Relaxed structures: amorphous B53Si47 oxynitride with 45% N

A learned potential made each cell by melting and quenching, and DFT then relaxed it at 0 K.

A cell of the glass, with its volume free (B22N26O32Si19), relaxed in r2SCAN+rVV10:
99
Lattice="10.6748 0 0 0 10.6748 0 0 0 10.6748" pbc="T T T"
N 8.952 9.157 0.201
O 0.023 7.204 0.299
O 8.714 2.665 0.365
N 2.164 1.963 0.585
O 4.773 8.508 0.57
N 7.376 0.577 0.678
B 3.457 2.245 1.022
B 9.864 6.372 1.045
B 7.798 1.945 1.068
Si 1.637 0.371 1.182
N 10.175 4.952 1.191
O 2.585 7.885 1.246
N 4.621 2.599 1.394
O 8.773 6.914 1.7
O 3.097 10.48 1.673
Si 8.686 8.545 1.78
Si 3.724 9.007 1.756
B 6.798 10.469 1.802
O 7.298 9.249 2.232
N 7.245 2.498 2.304
O 5.762 0.32 2.504
O 0.659 0.398 2.498
B 10.575 4.437 2.505
Si 5.617 1.976 2.562
O 9.977 8.87 2.718
N 1.335 4.303 2.894
O 3.77 6.058 3.213
O 4.292 8.686 3.198
N 9.596 3.937 3.423
Si 7.991 3.277 3.608
Si 0.144 9.946 3.595
Si 2.343 5.448 3.731
O 2.754 1.866 3.852
Si 4.49 7.302 3.998
Si 1.823 3.166 4.135
N 5.144 2.302 4.19
O 6.078 7.044 4.183
O 1.484 6.707 4.267
B 9.954 2.952 4.448
O 1.441 9.263 4.356
O 6.819 4.06 4.464
B 3.874 1.8 4.684
N 8.765 2.24 4.766
N 9.737 10.524 4.762
O 0.514 2.634 4.917
O 2.726 4.316 4.896
B 5.819 3.26 5.027
Si 1.986 7.956 5.201
B 8.975 0.958 5.311
B 6.532 6.525 5.373
N 3.685 7.683 5.5
O 7.862 6.499 5.617
B 9.149 9.823 5.914
N 3.775 1.476 6.068
N 9.273 8.477 6.298
N 5.45 3.379 6.427
N 5.528 6.241 6.393
B 8.727 7.126 6.442
N 8.529 0.328 6.57
B 4.676 7.436 6.575
O 1.274 7.851 6.636
B 4.61 2.337 6.928
Si 5.54 4.836 7.359
Si 10.502 7.909 7.372
Si 2.825 1.381 7.502
N 9.488 6.541 7.525
O 9.649 2.168 7.62
O 1.6 2.408 7.552
O 0.038 4.518 7.606
N 4.995 8.383 7.63
B 8.968 0.983 7.769
O 2.241 10.648 8.053
O 4.141 2.096 8.23
Si 0.237 3.001 8.157
O 6.939 4.783 8.155
B 9.696 5.264 8.153
O 4.188 4.798 8.305
B 4.065 8.992 8.525
B 5.842 9.325 8.477
N 0.204 8.78 8.745
O 7.072 9.383 8.997
O 4.792 10.111 8.973
O 8.859 0.533 9.052
Si 1.682 9.553 9.116
N 2.952 8.399 9.219
N 8.977 4.847 9.358
B 7.521 5.039 9.379
B 3.607 4.853 9.533
N 0.376 3.097 9.863
O 2.658 4.002 9.994
Si 7.997 10.291 10.044
B 1.715 3.054 10.374
N 4.118 5.966 10.424
Si 10.492 8.739 10.402
N 6.712 5.362 10.5
Si 9.7 3.892 10.603
B 5.484 5.721 10.572
Si 3.534 7.565 10.61
N 1.032 10.012 10.652

A cell of the glass, with its volume free (B22N26O32Si19), relaxed in r2SCAN+rVV10:
99
Lattice="10.5281 0 0 0 10.5281 0 0 0 10.5281" pbc="T T T"
N 2.552 3.35 0.085
N 6.233 5.418 0.136
Si 5.944 1.368 0.162
Si 0.556 10.469 0.226
B 5.397 6.608 0.307
N 9.872 2.808 0.41
N 4.953 0.031 0.736
O 2.101 0.194 0.747
B 9.847 4.264 0.72
O 5.928 7.825 0.721
Si 3.406 9.861 0.675
B 1.687 3.962 0.816
N 8.805 5.153 0.841
B 7.402 5.423 1.044
O 8.956 7.6 0.993
B 10.048 8.365 1.068
O 6.735 1.85 1.449
N 0.638 4.628 1.403
N 10.21 0.449 1.621
Si 5.47 9.1 1.588
B 8.943 6.429 1.842
Si 10.021 2.071 2.028
N 3.755 8.844 2.138
N 7.48 6.103 2.384
N 0.099 8.773 2.396
B 0.532 5.314 2.683
N 10.207 6.444 2.747
O 6.532 9.381 2.728
B 10.366 10.112 2.758
Si 7.068 2.278 2.947
B 2.879 8.185 2.912
O 8.684 2.248 2.96
B 0.481 7.571 3.03
O 0.682 2.519 3.119
O 6.508 3.747 3.322
N 1.944 7.494 3.62
Si 7.352 5.115 3.739
N 1.272 4.975 3.868
O 10.213 0.074 4.038
O 6.391 1.189 3.957
O 8.849 4.586 4.191
Si 6.469 10.116 4.171
Si 1.057 3.407 4.465
Si 2.116 6.138 4.784
O 3.622 5.443 4.898
O 7.829 9.731 4.903
O 5.206 9.493 4.966
B 8.954 3.706 5.223
N 2.571 3.203 5.348
B 3.736 4.132 5.346
N 6.765 5.586 5.31
Si 9.314 10.234 5.333
N 10.278 3.319 5.622
N 7.757 3.146 5.932
O 4.908 3.691 5.925
B 4.92 8.525 5.914
O 9.985 8.867 5.899
B 7.029 6.803 6.011
O 3.464 0.726 6.17
Si 6.42 4.209 6.331
N 9.005 1.024 6.388
B 7.751 1.781 6.409
N 1.781 6.654 6.4
N 5.961 7.703 6.458
N 3.583 8.585 6.478
Si 2.641 2.046 6.601
N 8.175 7.375 6.765
Si 10.141 2.221 6.924
B 9.367 8.174 6.918
O 6.602 1.28 6.978
N 1.097 1.477 7.07
B 2.842 7.498 7.066
B 7.084 8.262 7.18
Si 3.464 10.089 7.295
O 7.218 9.367 7.913
O 3.262 2.505 8.037
O 6.54 4.403 7.967
Si 1.509 6.113 8.058
Si 6.37 0.185 8.152
O 9.789 8.597 8.159
O 4.798 10.343 8.205
B 1.165 0.67 8.257
O 1.662 4.536 8.316
O 2.135 10.203 8.261
O 9.694 2.822 8.415
N 2.877 7.074 8.426
O 4.225 4.691 8.903
Si 2.925 3.741 9.037
O 0.328 6.717 9.008
B 10.441 8.04 9.189
N 0.33 0.956 9.414
Si 5.708 4.295 9.391
O 6.917 0.693 9.581
B 10.101 2.215 9.603
B 3.438 7.487 9.669
O 5.51 2.764 9.963
O 3.331 8.784 10.022
N 0.188 8.821 10.407
O 4.062 6.596 10.512

A cell of the glass, with its volume free (B22N26O32Si19), relaxed in r2SCAN+rVV10:
99
Lattice="10.5659 0 0 0 10.5659 0 0 0 10.5659" pbc="T T T"
Si 7.4 9.15 0.023
Si 8.162 3.464 0.243
N 6.652 2.665 0.3
N 5.764 9.314 0.254
O 8.002 7.728 0.578
B 4.756 8.58 0.563
B 2.236 7.972 0.744
N 7.973 5.099 0.785
O 8.295 10.224 0.837
O 9.237 2.494 0.972
N 3.708 7.781 0.99
N 10.539 0.491 1.429
B 10.313 1.95 1.657
O 5.637 6.436 1.667
N 1.26 8.367 1.729
O 2.763 0.106 1.827
B 9.18 10.537 1.793
O 4.592 1.93 1.947
Si 6.058 2.556 1.932
B 4.288 6.703 1.867
Si 6.882 5.468 2.101
Si 1.251 10.069 2.078
O 2.326 4.188 2.286
B 0.476 7.371 2.499
O 6.299 4.03 2.607
O 6.888 1.431 2.749
N 0.34 2.753 2.708
B 1.782 3.079 2.798
O 3.58 6.114 2.811
O 9.723 7.755 2.789
Si 3.572 1.103 2.86
N 0.982 6.159 2.993
B 2.367 5.411 3.072
O 7.808 6.238 3.184
N 8.839 0.102 3.272
B 8.469 7.427 3.269
B 8.058 1.354 3.411
O 2.537 2.155 3.491
O 1.121 10.145 3.667
O 8.528 2.478 4.025
O 7.868 8.457 3.958
O 4.303 0.417 4.152
Si 10.105 2.853 4.22
B 8.709 9.532 4.199
Si 0.685 5.62 4.589
N 2.262 5.039 4.681
O 10.218 4.355 4.846
Si 0.374 10.539 4.996
N 0.144 1.637 5.337
N 9.621 9.471 5.333
B 3.363 4.851 5.54
O 0.18 6.92 5.46
Si 4.452 0.657 5.754
N 3.889 3.577 6.015
O 1.463 9.894 6.052
N 4.032 6.054 6.207
Si 9.962 8.059 6.242
N 5.803 1.687 6.262
B 5.372 5.653 6.318
O 3.115 1.319 6.42
N 6.323 4.76 6.365
B 2.897 2.676 6.484
N 4.585 9.628 6.493
B 5.931 9.092 6.58
N 7.016 10.028 6.601
Si 5.474 3.348 6.79
B 6.805 0.893 6.856
Si 0.342 2.111 6.95
O 8.724 7.348 6.951
O 6.182 7.795 6.993
N 1.708 3.122 7.173
O 9.658 3.017 7.409
B 3.777 9.11 7.531
Si 1.254 10.021 7.628
Si 3.234 6.299 7.727
N 1.421 6.144 7.816
O 0.255 8.545 7.773
O 0.384 0.769 7.934
B 7.613 10.194 7.949
O 7.621 1.032 8.015
Si 7.497 7.637 7.956
Si 1.627 4.456 8.266
N 3.802 7.807 8.27
N 2.719 9.762 8.385
N 5.313 3.269 8.53
B 9.72 3.603 8.63
N 3.231 4.877 8.733
Si 0.614 7.194 8.905
N 7.761 9.12 8.863
O 7.375 6.417 8.997
B 2.786 8.468 9.037
O 0.347 4.037 9.202
B 4.239 3.998 9.191
O 8.561 3.742 9.28
O 9.889 6.628 9.679
N 1.791 7.925 9.922
B 5.621 3.062 9.956
Si 8.363 6.391 10.309
O 4.444 3.65 10.516

A cell of the glass, with its volume free (B22N28O33Si21), relaxed in r2SCAN+rVV10:
104
Lattice="10.6241 0 0 0 10.6241 0 0 0 10.6241" pbc="T T T"
O 9.656 5.396 0.006
N 10.015 10.41 0.14
Si 5.894 8.167 0.22
B 2.377 8.524 0.212
N 4.059 2.61 0.521
O 2.946 4.954 0.465
O 7.371 7.772 0.716
O 3.436 0.086 1.101
O 6.574 2.896 1.132
O 1.585 8.227 1.092
B 9.668 5.662 1.342
Si 3.492 3.886 1.572
O 5.053 8.613 1.563
B 8.358 7.919 1.665
Si 9.445 10.49 1.722
O 8.36 1.085 1.793
O 0.483 2.501 1.817
O 5.828 0.46 2.131
Si 6.922 1.677 2.139
N 9.059 6.761 2.057
Si 4.566 10.086 2.08
O 8.665 9.145 2.178
N 10.404 5.1 2.508
N 4.623 4.484 2.794
N 0.001 0.277 2.893
B 0.145 1.695 2.902
Si 0.637 3.727 2.929
N 2.355 3.998 2.949
B 9.89 6.31 3.161
O 3.772 9.888 3.457
N 6.781 2.493 3.605
B 3.406 4.746 3.568
Si 5.928 3.941 3.799
O 7.079 5.107 3.891
O 1.51 9.302 3.991
N 0.011 2.548 4.088
B 2.84 9.112 4.079
B 0.552 10.27 4.095
N 10.072 6.934 4.416
O 3.234 5.79 4.575
O 8.297 1.089 4.833
B 7.081 1.727 4.794
B 4.143 7.018 4.876
Si 7.013 6.119 5.137
N 5.529 7.017 5.053
N 7.761 7.673 5.059
N 3.315 8.142 5.059
B 6.443 8.237 5.083
O 6.107 9.537 5.102
B 9.181 7.824 5.175
Si 9.827 1.54 5.258
O 5.239 3.823 5.295
N 0.154 0.105 5.404
B 0.244 7.096 5.627
B 2.226 5.392 5.683
N 6.045 1.574 5.793
B 5.084 2.668 6.09
O 2.605 4.2 6.094
N 1.127 6.1 6.224
N 10.141 8.242 6.21
Si 5.732 10.604 6.278
O 7.513 5.345 6.457
Si 3.331 8.846 6.614
N 4.067 10.385 6.628
O 9.604 2.126 6.711
Si 0.308 9.672 6.797
N 4.101 2.538 7.1
O 1.828 9.14 7.069
B 0.403 5.344 7.324
O 1.92 1.627 7.539
Si 2.323 3.271 7.453
O 4.12 7.742 7.538
O 6.635 10.219 7.549
Si 3.492 1.049 7.61
N 0.596 3.978 7.613
B 7.856 5.171 7.761
Si 9.794 3.064 7.995
O 9.997 6.008 7.968
N 8.237 3.82 8.215
N 10.501 10.249 8.358
N 7.608 6.19 8.817
B 6.753 9.809 8.828
B 7.077 3.389 8.928
O 2.744 3.753 9.004
O 2.792 6.094 9.036
Si 3.922 7.245 9.084
N 3.845 0.535 9.202
O 6.554 2.139 9.306
O 10.01 2.172 9.319
O 7.973 9.463 9.259
Si 9.228 6.378 9.369
N 6.102 4.375 9.528
B 6.348 5.794 9.5
Si 9.542 9.384 9.492
Si 0.199 0.821 9.646
B 4.283 9.829 9.576
B 2.814 4.891 9.715
N 5.668 9.501 9.734
O 9.821 7.821 9.764
N 5.344 6.787 9.946
N 3.34 8.69 9.852
O 1.594 1.3 10.312
Si 5.631 2.972 10.443
Si 3.165 1.227 10.594

A cell of the glass, with its volume free (B22N26O32Si19), relaxed in r2SCAN+rVV10:
99
Lattice="10.6683 0 0 0 10.6683 0 0 0 10.6683" pbc="T T T"
N 10.024 3.005 0.301
B 0.774 8.211 0.368
O 3.289 5.432 0.626
O 8.508 0.305 0.655
O 5.056 3.406 0.67
Si 6.594 2.832 0.915
Si 9.173 4.451 0.883
B 5.095 10.118 1.018
O 7.622 4.073 1.269
Si 4.086 4.363 1.531
O 0.08 7.922 1.546
Si 10.493 2.718 1.914
O 6.459 1.731 2.044
Si 8.799 0.376 2.26
N 1.178 1.72 2.314
N 10.273 4.441 2.273
B 0.892 0.259 2.403
N 5.106 10.304 2.369
O 5.111 5.169 2.507
N 2.021 10.028 2.542
N 10.299 10.217 2.48
O 3.008 3.675 2.577
B 10.645 8.795 2.589
N 9.253 1.956 2.81
B 6.299 0.595 2.965
O 7.506 10.466 2.998
N 5.318 7.544 3.242
Si 3.599 10.353 3.154
B 4.827 6.224 3.265
Si 2.389 2.359 3.355
B 1.854 9.08 3.663
N 3.554 1.229 3.771
Si 10.295 4.85 3.919
N 0.636 8.389 3.896
O 7.631 8.001 3.97
B 6.301 8.149 4.129
B 9.141 2.377 4.17
N 3.115 9.093 4.34
N 5.964 1.15 4.357
B 2.502 5.683 4.407
N 3.733 6.203 4.364
N 1.186 5.567 4.524
N 9.573 6.285 4.466
B 4.658 1.584 4.633
Si 4.23 7.9 4.556
O 9.776 3.514 4.685
B 6.993 2.022 4.892
O 1.822 2.752 4.86
O 8.316 1.661 4.993
Si 0.32 7.087 4.959
Si 8.174 6.951 5.066
N 6.591 3.346 5.26
O 7.089 5.811 5.3
N 5.574 8.526 5.371
N 4.322 2.438 5.761
B 6.58 4.663 5.761
B 5.333 3.356 6.028
Si 2.69 2.43 6.237
O 8.469 7.793 6.409
O 0.308 7.433 6.564
N 5.453 4.61 6.747
O 2.462 0.961 6.928
Si 5.671 9.17 6.949
O 6.924 10.183 6.978
O 2.441 3.705 7.194
Si 9.673 7.978 7.469
O 7.026 1.783 7.567
N 4.23 9.81 7.636
B 3.022 10.654 7.734
B 7.39 0.477 7.794
O 6.019 7.908 7.927
O 10.035 9.494 7.877
B 5.918 4.766 8.08
O 9.34 2.898 8.441
B 2.017 4.131 8.424
O 7.16 4.29 8.469
Si 7.725 2.795 8.659
B 9.68 10.568 8.686
O 2.386 5.38 8.848
O 9.231 7.178 8.803
N 8.3 0.239 8.921
O 5.266 5.515 9.002
N 2.445 10.235 9.035
N 0.111 0.715 9.222
O 1.247 3.278 9.161
Si 5.66 7.069 9.257
Si 3.923 9.333 9.338
Si 10.557 2.432 9.441
B 1.15 10.386 9.595
N 4.048 7.606 9.707
B 8.44 6.648 9.811
Si 2.835 6.394 10.046
O 7.119 6.993 10.042
B 7.974 0.864 10.213
N 7.246 2.116 10.166
N 5.007 10.031 10.402
O 1.503 7.219 10.464
O 0.685 9.47 10.533
O 9.117 5.768 10.633

A cell of the glass, with its volume free (B22N26O32Si19), relaxed in r2SCAN+rVV10:
99
Lattice="10.9825 0 0 0 10.9825 0 0 0 10.9825" pbc="T T T"
Si 9.119 0.909 0.105
Si 0.511 6.278 0.316
O 7.768 1.696 0.551
Si 3.923 3.069 0.574
B 7.755 9.394 0.634
O 3.232 1.625 0.673
N 2.237 6.412 0.676
O 4.67 7.932 0.704
N 5.594 3.003 0.772
N 8.431 8.082 0.825
B 8.101 6.753 1.031
N 0.36 4.761 1.091
O 10.773 7.427 1.142
B 5.114 9.151 1.135
N 1.644 10.593 1.116
O 10.257 0.96 1.224
N 6.498 9.671 1.231
N 8.006 5.495 1.268
B 9.821 8.374 1.257
N 4.431 10.344 1.64
Si 3.064 0.37 1.722
O 3.24 4.025 1.7
Si 1.999 5.027 1.678
B 5.819 10.823 1.818
O 10.099 9.517 1.883
Si 0.148 10.794 2.028
B 8.34 4.484 2.177
Si 6.186 2.577 2.339
O 6.275 0.936 2.466
B 10.891 4.745 2.498
O 7.513 3.448 2.628
N 9.597 4.517 3.002
O 3.116 1.084 3.2
N 1.19 5.046 3.223
O 5.059 2.918 3.477
N 0.522 0.132 3.58
Si 3.952 1.973 4.231
B 9.032 4.315 4.332
B 10.537 0.393 4.442
B 1.638 5.478 4.418
O 7.986 5.246 4.607
B 6.948 5.986 4.69
N 5.902 6.74 4.794
O 3.06 3.02 5.167
O 9.335 3.382 5.234
N 9.561 0.625 5.283
O 4.631 9.229 5.447
N 4.812 1.103 5.461
O 7.152 1.88 5.488
N 2.166 5.889 5.508
Si 8.765 1.924 5.829
B 5.899 2.059 5.89
Si 5.338 7.828 5.91
Si 4.404 10.625 6.27
Si 3.675 3.209 6.662
N 5.397 3.219 6.655
B 1.891 5.439 6.774
N 6.708 8.336 6.893
O 4.293 7.158 6.996
N 2.863 10.805 6.978
O 7.524 4.314 7.109
B 7.696 7.415 7.194
B 6.201 4.233 7.319
O 0.682 5.542 7.367
O 8.785 1.939 7.452
N 8.543 6.5 7.469
N 3.05 4.733 7.577
N 5.554 10.475 7.621
B 8.507 5.118 7.702
O 0.731 9.484 7.694
B 6.522 9.41 7.815
N 2.93 2.254 7.898
B 1.862 10.221 7.854
B 2.741 0.851 8.075
Si 4.252 5.995 8.098
O 5.626 5.171 8.159
O 9.446 9.651 8.445
N 9.472 4.362 8.495
B 5.599 0.336 8.724
Si 0.012 5.015 8.744
B 10.775 9.559 8.723
Si 8.844 2.781 8.805
Si 2.545 3.572 8.898
O 7.193 9.408 9.005
N 2.104 0.065 9.098
O 1.022 3.838 9.293
O 7.366 3.103 9.449
B 8.456 9.799 9.388
O 3.867 6.596 9.527
O 0.089 6.295 9.744
N 5.657 1.082 9.755
O 9.655 1.781 9.81
O 0.194 9.583 10.035
O 3.556 3.733 10.12
O 2.641 8.761 10.312
Si 1.697 10.086 10.462
Si 6.567 2.232 10.56
N 8.547 10.302 10.73
Si 3.356 7.42 10.846
